Relaxed point defects in Al17O21N3 (P1)

Each is one defect in a periodic cell, named by the atoms that it adds and removes. Nearby atoms may have rearranged, and its site needn't be the most stable one. Unless it was free, the lattice is the bulk crystal's, which may come from another functional.

One N vacancy (Al51N8O63, net moment 1 μB), relaxed in r2SCAN:
122
Lattice="-2.7618 4.0575 -8.3726 5.7124 7.9225 0.0019 19.919 11.9791 -8.3665" pbc="T T T"
Al 17.154 16.039 -16.72
Al 21.414 21.876 -15.381
O 15.861 15.953 -15.257
O 18.649 20.036 -15.192
O 14.275 13.914 -14.078
Al 20.083 19.921 -13.994
O 22.883 22.036 -13.993
O 19.974 17.996 -13.871
Al 17.049 15.977 -13.758
O 17.245 17.927 -13.844
N 9.961 11.945 -12.499
Al 11.445 12.995 -12.514
Al 14.438 14.976 -12.539
O 12.882 16.041 -12.549
O 18.535 16.056 -12.528
Al 12.961 17.944 -12.511
Al 15.833 17.994 -12.472
Al 18.612 17.975 -12.513
O 18.665 19.873 -12.535
N 21.312 19.854 -12.507
Al 22.777 20.927 -12.513
O 5.863 9.982 -11.167
O 8.642 10.031 -11.234
O 19.979 17.991 -11.205
Al 8.657 12.064 -11.131
Al 14.302 12.058 -11.126
O 17.263 17.951 -11.126
O 8.683 13.96 -11.02
O 14.315 13.95 -11.003
O 11.478 14.064 -11.013
O 17.138 14.106 -11.035
Al 11.443 15.997 -11.024
Al 17.165 16.053 -11.016
O 15.736 15.906 -9.875
O 4.364 7.972 -9.772
Al 2.927 8.971 -9.759
Al 8.578 8.967 -9.774
N 7.371 12.078 -9.752
O 12.879 15.863 -9.847
O 18.56 15.863 -9.837
O 21.397 15.886 -9.77
Al 19.971 16.896 -9.761
Al 5.862 11.087 -9.699
Al 11.53 11.115 -9.665
O 9.981 12.079 -9.68
N 13.028 12.101 -9.729
O 15.641 12.085 -9.692
Al 7.2 13.991 -9.655
Al 12.858 14.002 -9.653
Al 15.75 14.071 -9.661
Al 22.889 19.017 -9.705
N 24.385 20.022 -9.729
Al 18.51 13.999 -9.648
Al 10.098 14.067 -9.631
O 0.092 5.932 -8.411
Al 8.606 11.976 -8.369
Al 14.269 11.99 -8.365
O 8.68 13.944 -8.353
O 11.456 13.871 -8.4
O 17.102 13.88 -8.41
O 19.983 13.941 -8.356
O 14.345 13.968 -8.356
O 8.633 10.005 -8.258
O 14.282 10.016 -8.259
O 2.96 10.023 -8.247
O 5.78 10.145 -8.195
O 11.44 10.134 -8.191
O 22.807 18.06 -8.219
Al 0.067 4.95 -6.968
Al 4.402 9.923 -6.984
Al 7.168 9.904 -7.011
Al 10.068 9.892 -6.991
Al 12.826 9.906 -7.001
Al 15.714 9.867 -7.027
Al 11.448 12.89 -6.958
Al 17.089 12.886 -6.966
O -1.477 3.965 -6.914
Al 2.981 7.074 -6.884
O 1.551 8.079 -6.865
O 7.331 11.885 -6.927
O 9.909 11.883 -6.925
O 12.984 11.894 -6.922
O 15.556 11.885 -6.934
Al 14.341 14.997 -6.875
Al 19.984 14.991 -6.895
O 18.56 16.009 -6.851
O 4.39 8.106 -6.777
O 7.2 8.089 -6.846
O 10.059 8.079 -6.788
Al 5.824 7.964 -5.597
Al 11.49 7.951 -5.596
O 5.781 9.937 -5.639
O 11.434 9.929 -5.636
O 8.642 10.026 -5.64
O 14.283 10.023 -5.649
O 2.978 5.932 -5.47
O 5.709 6.033 -5.498
Al 8.598 11.907 -5.485
Al 14.256 11.9 -5.483
O 14.354 13.853 -5.465
O 17.112 13.925 -5.483
O 4.278 4.082 -4.182
O 4.393 7.906 -4.153
O 10.071 7.881 -4.162
Al 0.144 3.045 -4.114
N 1.614 4.098 -4.136
Al 1.512 5.988 -4.129
Al 4.335 5.995 -4.135
Al 7.168 5.989 -4.122
N 7.058 7.88 -4.128
Al 8.55 8.921 -4.141
Al 11.504 10.977 -4.111
N 12.979 12.023 -4.133
O 2.958 5.927 -2.798
O 5.708 6.016 -2.831
Al 2.838 4.017 -2.654
Al 5.752 8.002 -2.75
O 0.077 1.982 -2.647
O 8.591 10 -2.648
O 4.282 3.874 -1.491
Al 1.493 2.077 -1.265
O 7.083 8.016 -1.31

P in place of one O atom (Al34N6O41P, charge -1), loosely relaxed in r2SCAN:
82
Lattice="2.8381 -3.8657 -8.3717 5.5998 -7.9232 0.0009 -5.7124 -7.9225 -0.0019" pbc="T T T"
Al -2.838 -11.809 -8.371
Al 2.801 -11.774 -8.371
O 2.878 -17.843 -8.323
O 2.867 -5.838 -8.255
O 2.931 -13.635 -8.209
O 5.636 -13.619 -8.204
O -0.077 -13.441 -8.096
Al 2.806 -16.683 -6.952
Al 1.377 -13.866 -7.047
Al -1.418 -13.845 -6.954
Al 4.271 -13.842 -6.97
Al -0.033 -10.937 -6.999
Al 1.413 -5.937 -7.014
O -1.602 -11.879 -6.896
O 1.543 -11.859 -6.917
O 4.109 -11.861 -6.876
O 7.163 -11.891 -6.934
Al 5.633 -10.9 -6.927
Al 2.882 -8.773 -6.911
O 1.45 -7.758 -6.884
O 4.239 -15.667 -6.823
O 4.303 -7.743 -6.79
O 1.435 -15.64 -6.66
O 0.026 -5.916 -5.652
O 2.861 -5.814 -5.65
Al -0.003 -15.766 -5.552
O -0.064 -13.818 -5.601
O 2.844 -13.718 -5.623
Al 0.058 -7.913 -5.648
Al 2.772 -11.858 -5.49
O -2.808 -9.899 -5.504
O 2.873 -9.901 -5.48
O -0.06 -9.835 -5.545
O 5.596 -9.798 -5.496
Al 2.82 -3.912 -5.512
Al 2.708 -14.855 -4.169
O -1.513 -11.758 -4.204
O 4.158 -11.759 -4.172
Al -1.441 -9.86 -4.157
Al -4.266 -9.827 -4.165
Al 1.401 -9.85 -4.172
O -1.366 -7.956 -4.201
N 1.289 -7.965 -4.19
O 4.286 -7.945 -4.165
Al 2.765 -6.928 -4.178
N 1.516 -3.814 -4.198
N 1.212 -15.873 -4.099
Al 0.007 -12.776 -4.079
N 1.496 -11.74 -4.141
Al 4.224 -9.843 -4.138
Al 0.063 -4.882 -4.123
O -2.869 -9.862 -2.897
O 0 -9.785 -2.905
O 2.849 -9.91 -2.806
O 5.582 -9.839 -2.845
Al -0.013 -7.858 -2.798
Al -0.039 -15.783 -2.736
O 2.77 -13.783 -2.674
Al 2.755 -11.848 -2.693
O -0.007 -5.976 -2.688
O 2.77 -5.893 -2.691
Al 2.679 -3.914 -2.728
O -0.03 -13.872 -2.629
O -1.444 -4.069 -1.505
O 1.276 -4.069 -1.484
O 1.482 -11.931 -1.406
Al 0.149 -10.8 -1.401
Al -2.765 -8.88 -1.352
N 4.383 -7.859 -1.376
N -1.283 -7.839 -1.392
O 1.313 -7.85 -1.359
Al -0.073 -3.002 -1.4
Al 1.386 -13.763 -1.269
Al 2.862 -8.811 -1.332
O -4.32 -7.864 -1.323
Al 4.166 -6.005 -1.287
Al -1.474 -5.936 -1.311
Al 1.42 -5.872 -1.297
P -1.681 -11.749 -0.995
O -2.843 -6.063 -0.052
O 2.726 -6.18 -0.045
O 0.012 -5.973 0

P in place of one O atom (Al34N6O41P, charge +1), loosely relaxed in r2SCAN:
82
Lattice="2.8381 -3.8657 -8.3717 5.5998 -7.9232 0.0009 -5.7124 -7.9225 -0.0019" pbc="T T T"
Al 2.8 -11.74 -8.352
O 2.889 -17.884 -8.311
O 2.846 -9.824 -8.349
O -0.049 -13.554 -8.155
O 2.898 -13.605 -8.175
O 5.609 -13.623 -8.187
O 2.866 -5.835 -8.247
O 1.338 -15.661 -7.261
Al -1.426 -13.855 -6.983
Al 1.359 -13.728 -6.981
Al -0.043 -10.871 -6.963
Al 1.399 -5.941 -7.003
Al 2.852 -16.74 -6.946
Al 4.257 -13.829 -6.947
O -1.56 -11.905 -6.878
O 4.089 -11.859 -6.861
O 7.171 -11.904 -6.925
O 1.509 -11.831 -6.904
Al 5.629 -10.924 -6.924
Al 2.845 -8.768 -6.89
O 1.419 -7.754 -6.852
O 4.199 -15.657 -6.779
O 4.281 -7.75 -6.82
O -0.031 -13.853 -5.644
O 2.776 -13.743 -5.643
Al 0.049 -7.893 -5.598
Al 5.613 -7.871 -5.588
O 0.001 -5.916 -5.63
O 2.877 -5.818 -5.629
Al 2.768 -11.833 -5.475
O -2.804 -9.912 -5.49
O 2.859 -9.893 -5.462
O -0.083 -9.822 -5.491
O 5.591 -9.79 -5.52
Al 2.82 -3.941 -5.486
N 1.23 -15.869 -4.249
Al 2.727 -14.841 -4.152
O 4.147 -11.763 -4.169
Al -4.275 -9.844 -4.184
O -1.37 -7.957 -4.158
O 4.287 -7.935 -4.166
N 1.505 -3.818 -4.184
Al 0.018 -12.792 -4.088
O -1.523 -11.772 -4.063
N 1.487 -11.743 -4.138
Al -1.439 -9.857 -4.11
Al 1.394 -9.848 -4.136
Al 4.21 -9.849 -4.131
N 1.287 -7.959 -4.14
Al 2.758 -6.909 -4.143
Al 0.049 -4.882 -4.108
O 5.604 -9.823 -2.869
Al -0.036 -15.788 -2.776
O -2.865 -9.898 -2.836
O 2.839 -9.918 -2.796
O -0.022 -9.813 -2.835
Al -0.012 -7.841 -2.761
O 2.76 -13.782 -2.665
Al 2.748 -11.847 -2.685
O 0.008 -5.956 -2.656
Al 2.606 -3.891 -2.684
O -0.06 -13.863 -2.623
O 2.807 -5.832 -2.638
O -1.445 -4.054 -1.503
O 1.46 -11.937 -1.402
O -4.319 -7.857 -1.364
N 4.39 -7.902 -1.387
N -1.284 -7.818 -1.367
O 1.299 -4.038 -1.427
Al -0.079 -2.982 -1.401
Al 1.388 -13.769 -1.263
Al 0.216 -10.737 -1.309
Al -2.771 -8.831 -1.343
Al 2.856 -8.828 -1.323
O 1.321 -7.836 -1.327
Al 4.161 -6.093 -1.28
Al -1.474 -5.914 -1.29
Al 1.406 -5.859 -1.262
P -1.605 -11.827 -0.765
Al -5.674 -7.97 -0.001
O 2.749 -6.149 -0.025
O -2.855 -6.043 -0.038

P in place of one O atom (Al34N6O41P, charge +3), loosely relaxed in r2SCAN:
82
Lattice="2.8381 -3.8657 -8.3717 5.5998 -7.9232 0.0009 -5.7124 -7.9225 -0.0019" pbc="T T T"
O 0.14 -13.923 -8.36
O 2.853 -9.814 -8.356
Al 2.818 -11.73 -8.348
O 2.913 -5.865 -8.269
O 5.625 -13.63 -8.198
O 2.913 -13.596 -8.141
O 1.396 -15.649 -7.179
Al 4.298 -13.827 -6.951
O -1.491 -11.96 -6.982
O 7.212 -11.904 -6.974
Al -0.018 -10.841 -6.965
Al 1.408 -5.962 -7.03
Al 4.257 -5.985 -6.96
Al 2.906 -16.751 -6.922
Al 1.469 -13.705 -6.854
O 1.492 -11.856 -6.924
O 4.107 -11.841 -6.869
Al 5.655 -10.92 -6.947
Al 2.86 -8.78 -6.888
O 1.443 -7.763 -6.852
O 4.223 -15.654 -6.774
O 4.323 -7.78 -6.847
O -0.012 -13.853 -5.707
O 2.827 -13.727 -5.605
Al 0.072 -7.889 -5.599
Al 5.62 -7.891 -5.567
O 0.026 -5.923 -5.644
O 2.902 -5.828 -5.645
Al 2.801 -11.81 -5.461
O -2.774 -9.94 -5.508
O 2.865 -9.896 -5.463
O -0.074 -9.822 -5.491
O 5.61 -9.787 -5.54
Al 2.831 -3.953 -5.538
N 1.485 -3.833 -4.265
N 1.254 -15.878 -4.233
O 4.152 -11.759 -4.164
N 1.486 -11.747 -4.151
Al 7.026 -9.867 -4.216
O 4.3 -7.936 -4.184
Al 2.764 -6.927 -4.16
Al 2.746 -14.83 -4.129
Al 0.017 -12.784 -4.099
O -1.536 -11.796 -4.102
Al -1.416 -9.868 -4.126
Al 4.213 -9.862 -4.132
Al 1.397 -9.848 -4.131
O -1.377 -7.968 -4.139
N 1.289 -7.959 -4.132
Al 0.03 -4.895 -4.133
O 5.626 -9.834 -2.891
Al -0.04 -15.807 -2.792
O -2.811 -9.996 -2.795
O 2.832 -9.926 -2.805
O -0.041 -9.814 -2.832
Al -0.011 -7.831 -2.763
Al 2.582 -3.969 -2.835
Al 2.716 -11.831 -2.669
O 0.007 -5.944 -2.656
O -0.119 -13.839 -2.616
O 2.731 -13.769 -2.643
O 2.841 -5.814 -2.642
O -1.462 -4.042 -1.493
O 1.357 -4.026 -1.483
O 1.347 -11.917 -1.407
Al -2.771 -8.78 -1.441
O -4.321 -7.857 -1.356
N 4.391 -7.94 -1.412
N -1.288 -7.807 -1.351
Al -0.069 -2.999 -1.431
Al 1.365 -13.74 -1.278
Al 0.136 -10.692 -1.292
Al 2.847 -8.853 -1.337
O 1.327 -7.827 -1.325
Al 4.13 -6.157 -1.319
Al -1.487 -5.891 -1.277
Al 1.396 -5.858 -1.268
P -1.892 -11.512 -0.459
O 2.793 -6.118 -0.057
O -0.087 -13.89 -0.033
O -2.899 -6.017 -0.037
Al 0.031 -0.074 -0.033

P in place of one O atom (Al34N6O41P, atomic moments summing to 0.6 μB), loosely relaxed in r2SCAN:
82
Lattice="2.8381 -3.8657 -8.3717 5.5998 -7.9232 0.0009 -5.7124 -7.9225 -0.0019" pbc="T T T"
Al -2.833 -11.82 -8.372
Al 2.792 -11.758 -8.355
O 2.849 -9.832 -8.361
O 2.867 -17.847 -8.316
O 2.875 -5.839 -8.254
O -0.033 -13.584 -8.162
O 2.901 -13.629 -8.178
O 5.618 -13.62 -8.194
Al -1.407 -13.864 -6.98
Al 1.371 -13.816 -6.972
Al -0.037 -10.89 -6.975
Al 1.412 -5.94 -7.012
Al 2.812 -16.695 -6.93
Al 4.263 -13.834 -6.95
O -1.563 -11.904 -6.909
O 1.513 -11.856 -6.911
O 4.098 -11.855 -6.871
O 7.172 -11.895 -6.94
Al 5.634 -10.905 -6.928
Al 2.867 -8.77 -6.9
O 1.436 -7.757 -6.872
O 4.223 -15.66 -6.802
O 1.39 -15.647 -6.813
O 4.295 -7.754 -6.799
O 2.873 -5.815 -5.651
Al -0.009 -15.782 -5.591
O -0.052 -13.82 -5.621
O 2.82 -13.719 -5.615
Al 0.054 -7.901 -5.627
O 0.016 -5.914 -5.645
Al 2.768 -11.843 -5.479
O -2.802 -9.908 -5.497
O 2.864 -9.898 -5.472
O -0.069 -9.824 -5.515
O 5.595 -9.794 -5.507
Al 2.826 -3.926 -5.513
O -1.519 -11.762 -4.161
O 4.15 -11.757 -4.168
Al -4.272 -9.825 -4.176
Al 1.4 -9.844 -4.156
N 1.287 -7.959 -4.17
O -1.367 -7.949 -4.179
O 4.291 -7.94 -4.168
Al 2.766 -6.924 -4.173
N 1.5 -3.812 -4.214
N 1.218 -15.861 -4.147
Al 2.717 -14.843 -4.146
Al 0.011 -12.78 -4.089
N 1.49 -11.737 -4.136
Al -1.444 -9.852 -4.136
Al 4.221 -9.84 -4.138
Al 0.051 -4.881 -4.123
O -2.879 -9.866 -2.883
O -0.007 -9.788 -2.875
O 5.593 -9.833 -2.856
Al -0.039 -15.783 -2.757
O 2.843 -9.91 -2.799
Al -0.014 -7.844 -2.784
Al 2.624 -3.911 -2.751
O 2.762 -13.774 -2.659
Al 2.752 -11.842 -2.687
O -0.003 -5.961 -2.673
O 2.776 -5.881 -2.676
O -0.054 -13.856 -2.619
O -1.44 -4.058 -1.503
O 1.306 -4.052 -1.457
O 1.465 -11.923 -1.398
Al -2.774 -8.854 -1.354
N 4.39 -7.89 -1.38
N -1.286 -7.829 -1.378
Al -0.067 -2.993 -1.402
Al 1.382 -13.757 -1.257
Al 0.218 -10.717 -1.344
Al 2.861 -8.82 -1.327
O -4.318 -7.855 -1.331
O 1.312 -7.851 -1.339
Al 4.153 -6.074 -1.278
Al -1.476 -5.922 -1.296
Al 1.413 -5.868 -1.287
P -1.622 -11.794 -1.067
O 2.739 -6.154 -0.04
O -2.85 -6.044 -0.041

P in place of one O atom (Al34N6O41P, charge +2, atomic moments summing to 0.6 μB), loosely relaxed in r2SCAN:
82
Lattice="2.8381 -3.8657 -8.3717 5.5998 -7.9232 0.0009 -5.7124 -7.9225 -0.0019" pbc="T T T"
O 2.848 -9.815 -8.351
O 2.822 -17.821 -8.35
Al 2.802 -11.731 -8.347
O 2.885 -5.846 -8.259
O 0.012 -13.685 -8.214
O 2.899 -13.596 -8.158
O 5.611 -13.625 -8.189
O 1.381 -15.674 -7.241
Al -0.031 -10.848 -6.958
Al 1.404 -5.951 -7.017
Al 4.294 -5.953 -6.997
Al 2.892 -16.757 -6.912
Al 4.27 -13.824 -6.944
Al 1.387 -13.711 -6.938
O -1.533 -11.915 -6.923
O 4.091 -11.85 -6.859
O 7.186 -11.901 -6.948
O 1.499 -11.833 -6.906
Al 5.636 -10.923 -6.927
Al 2.851 -8.772 -6.885
O 4.211 -15.654 -6.772
O 1.427 -7.758 -6.848
O 4.298 -7.764 -6.826
O -0.023 -13.856 -5.658
O 2.783 -13.737 -5.632
Al 0.057 -7.888 -5.594
Al 5.597 -7.876 -5.559
O 0.007 -5.918 -5.634
O 2.892 -5.822 -5.643
Al 2.773 -11.824 -5.466
O -2.792 -9.928 -5.483
O 2.857 -9.893 -5.457
O -0.085 -9.819 -5.484
O 5.594 -9.786 -5.522
Al 2.824 -3.951 -5.517
N 1.236 -15.873 -4.236
O 4.142 -11.763 -4.163
Al -4.284 -9.853 -4.191
O 4.286 -7.936 -4.165
Al 2.757 -6.916 -4.158
N 1.486 -3.824 -4.231
Al 2.728 -14.832 -4.139
Al 0.013 -12.789 -4.09
O -1.537 -11.785 -4.069
N 1.48 -11.742 -4.137
Al -1.433 -9.858 -4.106
Al 4.207 -9.857 -4.126
Al 1.395 -9.844 -4.131
O -1.38 -7.957 -4.146
N 1.283 -7.956 -4.134
Al 0.033 -4.889 -4.12
O 5.613 -9.829 -2.873
Al -0.042 -15.793 -2.774
O -2.839 -9.957 -2.8
O 2.833 -9.92 -2.793
O -0.034 -9.808 -2.831
Al -0.017 -7.83 -2.76
Al 2.589 -3.943 -2.784
O 2.743 -13.77 -2.652
Al 2.734 -11.837 -2.673
O 0.008 -5.943 -2.651
O -0.096 -13.842 -2.607
O 2.818 -5.824 -2.645
O -1.443 -4.046 -1.497
O 1.405 -11.926 -1.398
Al -2.776 -8.814 -1.356
N 4.386 -7.914 -1.395
O -4.324 -7.849 -1.355
N -1.29 -7.809 -1.358
O 1.358 -4.03 -1.445
Al -0.058 -2.993 -1.41
Al 1.378 -13.757 -1.267
Al 0.199 -10.692 -1.302
Al 2.851 -8.835 -1.324
O 1.318 -7.832 -1.324
Al 4.13 -6.119 -1.3
Al -1.484 -5.901 -1.28
Al 1.399 -5.861 -1.263
P -1.667 -11.752 -0.618
O 2.759 -6.14 -0.034
O -2.877 -6.024 -0.033
Al 0.028 -0.051 -0.012

Zn in place of one Al atom (Al33N6O42Zn, charge +1), loosely relaxed in r2SCAN:
82
Lattice="2.8381 -3.8657 -8.3717 5.5998 -7.9232 0.0009 -5.7124 -7.9225 -0.0019" pbc="T T T"
Al 2.717 -19.684 -8.365
O 2.857 -13.745 -8.263
Al 2.829 -11.784 -8.35
O 2.881 -9.812 -8.32
O 5.65 -9.839 -8.333
O 2.863 -5.776 -8.309
O -0.026 -13.641 -8.211
O 5.656 -13.617 -8.216
Al 1.379 -13.847 -7.053
Al -1.412 -13.856 -7.024
Al 4.29 -13.881 -7.015
O -1.547 -11.819 -6.966
Al 0.008 -10.895 -6.976
Al 1.437 -5.907 -7.043
Al 2.876 -16.701 -6.921
O 1.462 -15.673 -6.922
O 1.522 -11.923 -6.937
O 4.111 -11.914 -6.913
O 7.151 -11.788 -6.946
Al 5.603 -10.866 -6.943
O 1.479 -7.739 -6.858
O 4.289 -15.693 -6.809
Al 2.883 -8.777 -6.8
O 4.31 -7.756 -6.726
Al 0.126 -15.825 -5.768
O 2.868 -5.662 -5.844
O -0.035 -13.864 -5.675
O 2.855 -13.787 -5.654
Al 0.119 -7.921 -5.674
O 0.07 -5.942 -5.628
Al 2.771 -11.935 -5.492
Al -2.873 -11.78 -5.531
O 2.797 -10.062 -5.517
O -2.796 -9.856 -5.462
O -0.03 -9.835 -5.498
O 5.515 -9.764 -5.468
N 1.162 -15.869 -4.165
Al 2.748 -14.848 -4.152
O -1.491 -11.753 -4.199
O 4.151 -11.797 -4.18
O 3.14 -8.121 -4.18
O -1.227 -7.942 -4.165
Al -0.012 -12.848 -4.133
N 1.493 -11.866 -4.136
Al 1.355 -10.032 -4.132
Al -1.422 -9.852 -4.134
Al 4.073 -9.895 -4.13
N 1.498 -8.139 -4.134
Zn 2.507 -6.34 -4.134
Al 0.064 -4.863 -4.109
N 1.559 -3.819 -4.134
Al 1.399 -1.932 -4.132
O 5.506 -9.769 -2.882
O -2.826 -9.859 -2.814
O -0.034 -9.838 -2.847
O -0.049 -13.88 -2.653
O 2.786 -10.042 -2.741
Al 0.064 -7.867 -2.688
O 0.09 -5.97 -2.667
Al 0.046 -15.754 -2.649
O 2.787 -13.816 -2.641
Al 2.72 -11.897 -2.643
Al -2.942 -11.744 -2.575
O 2.799 -5.663 -2.434
O -1.455 -11.895 -1.462
O -1.416 -4.085 -1.512
O 1.379 -11.97 -1.389
Al -0.02 -10.927 -1.384
Al 2.874 -8.808 -1.369
N -1.252 -7.819 -1.357
N 4.368 -7.786 -1.409
O 1.376 -3.909 -1.362
Al -0.08 -2.966 -1.404
Al -1.519 -13.783 -1.258
Al -2.755 -8.81 -1.311
O -4.294 -7.822 -1.31
O 1.355 -7.811 -1.303
Al -1.43 -5.921 -1.265
Al 1.411 -13.77 -1.246
Al 1.453 -5.747 -1.18
O -0.015 -13.878 -0.002
O -2.823 -6.035 -0.032

Zn in place of one Al atom (Al33N6O42Zn, atomic moments summing to 0.7 μB), loosely relaxed in r2SCAN:
82
Lattice="2.8381 -3.8657 -8.3717 5.5998 -7.9232 0.0009 -5.7124 -7.9225 -0.0019" pbc="T T T"
O 2.786 -17.73 -8.364
Al 2.772 -11.778 -8.371
O 2.85 -9.814 -8.35
O 2.803 -13.729 -8.262
O 2.841 -5.822 -8.276
O -0.05 -13.621 -8.203
O 5.629 -13.627 -8.198
Al 1.329 -13.861 -7.012
Al 4.24 -13.858 -7.016
O -1.568 -11.846 -6.957
Al -0.034 -10.876 -6.985
Al 5.627 -10.879 -6.959
Al 1.419 -5.916 -6.981
Al 4.283 -5.944 -7.004
Al 2.771 -16.698 -6.892
O 1.36 -15.672 -6.851
O 1.506 -11.87 -6.925
O 4.083 -11.882 -6.94
O 7.152 -11.853 -6.939
Al 2.878 -8.776 -6.855
O 4.193 -15.674 -6.811
O 4.284 -7.756 -6.791
O 1.425 -7.771 -6.725
O 2.87 -5.738 -5.763
O 2.819 -13.735 -5.654
Al -0.005 -15.815 -5.586
O -0.048 -13.829 -5.65
Al -0.05 -7.897 -5.62
O -0.002 -5.93 -5.633
Al 2.78 -11.871 -5.49
O -2.787 -9.904 -5.472
O 2.863 -9.93 -5.462
O -0.065 -9.815 -5.509
O 5.623 -9.841 -5.5
Al 2.832 -3.927 -5.5
O -1.482 -11.755 -4.189
O 4.171 -11.772 -4.179
Al 1.399 -9.919 -4.153
N 1.31 -8.021 -4.174
O 4.414 -8.026 -4.176
O -1.365 -7.941 -4.17
N 1.268 -15.89 -4.129
Al 2.711 -14.816 -4.147
Al 0.008 -12.808 -4.122
N 1.499 -11.773 -4.142
Al -4.257 -9.857 -4.127
Al -1.439 -9.87 -4.141
Al 4.248 -9.857 -4.134
Zn 2.833 -6.858 -4.125
Al 0.1 -4.868 -4.115
N 1.57 -3.82 -4.133
O -0.037 -9.793 -2.854
Al -0.068 -15.767 -2.768
O -2.796 -9.913 -2.795
O 2.836 -9.92 -2.807
O 5.616 -9.847 -2.829
O -0.033 -13.857 -2.651
Al 2.729 -11.831 -2.656
Al -0.096 -7.83 -2.741
O 0.021 -5.958 -2.665
O 2.77 -13.756 -2.645
Al 2.774 -3.894 -2.624
O 2.814 -5.747 -2.527
O -1.466 -11.923 -1.474
O -1.433 -4.042 -1.481
O 1.368 -11.921 -1.412
Al -0.057 -10.909 -1.394
N -1.325 -7.799 -1.361
O 1.302 -7.829 -1.376
N 4.353 -7.799 -1.38
O 1.398 -3.984 -1.379
Al -0.028 -2.996 -1.39
Al -1.533 -13.807 -1.278
Al 1.366 -13.755 -1.271
Al -2.821 -8.813 -1.329
Al 2.864 -8.807 -1.342
O -4.342 -7.812 -1.319
Al -1.475 -5.891 -1.27
Al 1.45 -5.81 -1.254
Al 5.59 -7.915 -0.006
O -2.868 -6.002 -0.036
O 2.782 -6.031 -0.008
